Relaxed structures: P-6m2 MoP(10-11) on Fm-3m MgO(100)

5 cells of MoP(10-11) on 8 of MgO(100), with [10-1-2] along [010]; the film is strained by +3.7% and −1.2% in the plane and −0.4% along its normal. The learned potential PET-MAD placed the film on the substrate, for up to three pairs of terminations. DFT then relaxed up to 6 Å on each side of the interface, with the rest of the substrate held and the rest of the film rigid, and the same atoms of each slab alone.

The interface (72 Mg, 30 Mo, 72 O and 30 P atoms), relaxed in r2SCAN+rVV10:
204
Lattice="-5.9181 5.9181 0 -2.9591 -8.8772 0 0 0 43.2" pbc="T T F"
Mg -2.962 -5.918 6.547
O -4.441 -4.439 6.531
O -1.482 -4.439 6.531
Mg -5.921 -2.959 6.547
Mg -2.962 -2.959 6.547
O -7.4 -1.48 6.531
O -4.441 -1.48 6.531
O -1.482 -1.48 6.531
Mg -5.921 0 6.547
Mg -2.962 0 6.547
Mg -0.003 0 6.547
O -4.441 1.479 6.531
O -1.482 1.479 6.531
Mg -5.921 2.959 6.547
Mg -2.962 2.959 6.547
O -4.441 4.438 6.531
Mg -4.441 -4.439 8.635
Mg -1.482 -4.439 8.635
Mg -7.4 -1.48 8.635
Mg -4.441 -1.48 8.635
Mg -1.482 -1.48 8.635
Mg -4.441 1.479 8.635
Mg -1.482 1.479 8.635
Mg -4.441 4.438 8.635
O -2.962 -5.919 8.654
O -5.921 -2.96 8.654
O -2.962 -2.96 8.654
O -5.921 -0.001 8.654
O -2.962 -0.001 8.654
O -0.003 -0.001 8.654
O -5.921 2.958 8.654
O -2.962 2.958 8.654
Mg -2.961 -5.919 10.729
O -4.44 -4.439 10.747
O -1.481 -4.439 10.747
Mg -5.92 -2.959 10.729
Mg -2.961 -2.959 10.729
O -7.399 -1.48 10.747
O -4.44 -1.48 10.747
O -1.481 -1.48 10.747
Mg -5.92 0 10.729
Mg -2.961 0 10.729
Mg -0.002 0 10.729
O -4.44 1.479 10.747
O -1.481 1.479 10.747
Mg -5.92 2.959 10.729
Mg -2.961 2.959 10.729
O -4.44 4.438 10.747
O -2.959 -5.918 12.829
Mg -4.439 -4.439 12.829
Mg -1.48 -4.439 12.829
O -5.918 -2.959 12.829
O -2.959 -2.959 12.829
Mg -7.398 -1.48 12.829
Mg -4.439 -1.48 12.829
Mg -1.48 -1.48 12.829
O -5.918 0 12.829
O -2.959 0 12.829
O 0 0 12.829
Mg -4.439 1.479 12.829
Mg -1.479 1.48 12.829
O -5.918 2.959 12.829
O -2.959 2.959 12.829
Mg -4.439 4.439 12.829
Mg -2.959 -5.918 14.922
O -4.439 -4.439 14.922
O -1.48 -4.439 14.922
Mg -5.918 -2.959 14.922
Mg -2.959 -2.959 14.922
O -7.398 -1.48 14.922
O -4.439 -1.48 14.922
O -1.48 -1.48 14.922
Mg -5.918 0 14.922
Mg -2.959 0 14.922
Mg 0 0 14.922
O -4.439 1.479 14.922
O -1.479 1.48 14.922
Mg -5.918 2.959 14.922
Mg -2.959 2.959 14.922
O -4.439 4.439 14.922
O -2.959 -5.918 17.014
Mg -4.439 -4.439 17.014
Mg -1.48 -4.439 17.014
O -5.918 -2.959 17.014
O -2.959 -2.959 17.014
Mg -7.398 -1.48 17.014
Mg -4.439 -1.48 17.014
Mg -1.48 -1.48 17.014
O -5.918 0 17.014
O -2.959 0 17.014
O 0 0 17.014
Mg -4.439 1.479 17.014
Mg -1.479 1.48 17.014
O -5.918 2.959 17.014
O -2.959 2.959 17.014
Mg -4.439 4.439 17.014
Mg -2.958 -8.875 19.114
Mg -2.963 -5.914 19.12
O -7.399 -4.435 19.113
O -4.441 -4.437 19.124
O -1.479 -4.436 19.113
Mg -5.919 -2.958 19.12
Mg -2.959 -2.953 19.119
O -7.4 -1.477 19.113
O -4.442 -1.478 19.113
O -1.477 -1.472 19.121
Mg -5.921 -0.001 19.113
Mg -2.964 0 19.122
O -4.446 1.477 19.12
O -1.483 1.479 19.113
Mg -5.918 2.964 19.122
Mg -2.965 2.959 19.119
O -2.954 -5.924 21.217
Mg -7.396 -4.433 21.23
Mg -4.444 -4.434 21.228
Mg -1.479 -4.432 21.214
O -8.867 -2.947 21.229
O -5.933 -2.945 21.228
O -2.949 -2.939 21.207
Mg -7.403 -1.475 21.196
Mg -4.445 -1.481 21.228
Mg -1.47 -1.459 21.219
O -5.931 -0.009 21.229
O -2.971 -0.001 21.231
Mg -4.459 1.47 21.218
Mg -1.486 1.479 21.214
O -2.981 2.948 21.208
O -5.917 2.97 21.232
O -1.485 -4.412 23.217
O -1.507 1.484 23.216
O -7.377 -4.439 23.264
O -4.436 -4.442 23.349
Mg -8.864 -2.93 23.34
Mg -2.927 -2.945 23.278
O -4.441 -1.5 23.259
Mg -5.948 -0.015 23.339
Mg -2.972 2.925 23.282
Mg -3.005 -5.873 23.362
Mg -5.887 -2.991 23.403
Mg -2.978 -0.002 23.394
Mg -5.92 2.98 23.392
O -1.442 -1.423 23.494
O -4.497 1.441 23.505
O -7.427 -1.45 23.576
Mo -7.567 -1.318 25.908
Mo -1.108 -0.87 25.995
Mo -5.05 1.122 25.987
P -4.044 -7.298 26.124
P -7.511 1.076 26.134
Mo -5.609 -5.441 26.211
Mo -3.417 -3.238 26.213
P -3.488 -0.768 26.221
P -5.142 3.488 26.236
P -5.836 -3.034 26.263
Mo -3.297 -5.591 28.04
Mo -7.477 -3.789 28.029
Mo -5.089 -1.401 28.032
Mo -2.717 0.928 28.018
Mo -6.852 2.708 28.022
P -7.526 -1.35 28.356
P -1.03 -0.777 28.379
P -5.142 1.026 28.373
P -5.737 -5.508 28.478
P -3.374 -3.146 28.48
Mo -3.217 -8.041 30.107
Mo -4.992 -3.889 30.141
Mo -2.623 -1.525 30.126
Mo -6.759 0.257 30.106
Mo -4.399 2.616 30.124
P -3.276 -5.605 30.469
P -7.439 -3.815 30.467
P -5.069 -1.444 30.465
P -2.696 0.912 30.459
P -6.835 2.692 30.463
Mo -4.893 -6.36 32.193
Mo -2.526 -3.993 32.193
Mo -6.668 -2.217 32.193
Mo -4.301 0.15 32.193
Mo -6.077 4.293 32.193
P -3.191 -8.062 32.56
P -4.966 -3.919 32.56
P -2.599 -1.552 32.56
P -6.741 0.223 32.56
P -4.374 2.591 32.56
Mo -2.432 -6.453 34.268
Mo -6.575 -4.677 34.268
Mo -4.208 -2.31 34.268
Mo -1.84 0.057 34.268
Mo -5.983 1.832 34.268
P -4.885 -6.366 34.648
P -2.518 -3.998 34.648
P -6.66 -2.223 34.648
P -4.293 0.144 34.648
P -6.069 4.287 34.648
Mo -4.136 -4.744 36.253
Mo -8.279 -2.968 36.253
Mo -1.769 -2.376 36.253
Mo -5.912 -0.601 36.253
Mo -3.545 1.766 36.253
P -2.418 -6.461 36.761
P -6.561 -4.685 36.761
P -4.194 -2.318 36.761
P -1.827 0.049 36.761
P -5.969 1.825 36.761

The strained slab of P-6m2 MoP(10-11) alone (30 Mo and 30 P atoms), relaxed in r2SCAN+rVV10:
60
Lattice="-5.9181 5.9181 0 -2.9591 -8.8772 0 0 0 24" pbc="T T F"
Mo -5.838 -5.381 6.65
Mo -3.471 -3.014 6.65
Mo -7.614 -1.238 6.65
Mo -1.104 -0.647 6.65
Mo -5.247 1.129 6.65
P -4.106 -7.123 6.734
P -1.739 -4.756 6.734
P -5.881 -2.981 6.733
P -3.514 -0.613 6.733
P -5.289 3.529 6.734
Mo -3.418 -5.447 8.602
Mo -7.56 -3.672 8.602
Mo -1.05 -3.08 8.602
Mo -5.193 -1.305 8.602
Mo -2.826 1.062 8.602
P -5.847 -5.381 8.966
P -3.48 -3.014 8.966
P -7.623 -1.239 8.966
P -1.113 -0.647 8.966
P -5.255 1.129 8.966
Mo -3.331 -7.903 10.679
Mo -5.106 -3.76 10.679
Mo -2.739 -1.393 10.679
Mo -6.882 0.383 10.679
Mo -4.514 2.75 10.679
P -3.402 -5.463 11.027
P -7.545 -3.687 11.027
P -1.035 -3.096 11.027
P -5.178 -1.32 11.027
P -2.811 1.047 11.027
Mo -5.012 -6.224 12.752
Mo -2.645 -3.857 12.752
Mo -6.787 -2.081 12.752
Mo -4.42 0.286 12.752
Mo -6.196 4.428 12.752
P -3.31 -7.926 13.119
P -5.085 -3.784 13.119
P -2.718 -1.416 13.119
P -6.861 0.359 13.119
P -4.493 2.726 13.119
Mo -2.551 -6.317 14.827
Mo -6.694 -4.542 14.827
Mo -4.327 -2.175 14.827
Mo -1.96 0.193 14.827
Mo -6.102 1.968 14.827
P -5.004 -6.23 15.207
P -2.637 -3.863 15.207
P -6.78 -2.087 15.207
P -4.412 0.28 15.207
P -6.188 4.423 15.207
Mo -4.255 -4.608 16.812
Mo -8.398 -2.833 16.812
Mo -1.888 -2.241 16.812
Mo -6.031 -0.465 16.812
Mo -3.664 1.902 16.812
P -2.537 -6.325 17.32
P -6.68 -4.55 17.32
P -4.313 -2.183 17.32
P -1.946 0.185 17.32
P -6.088 1.96 17.32
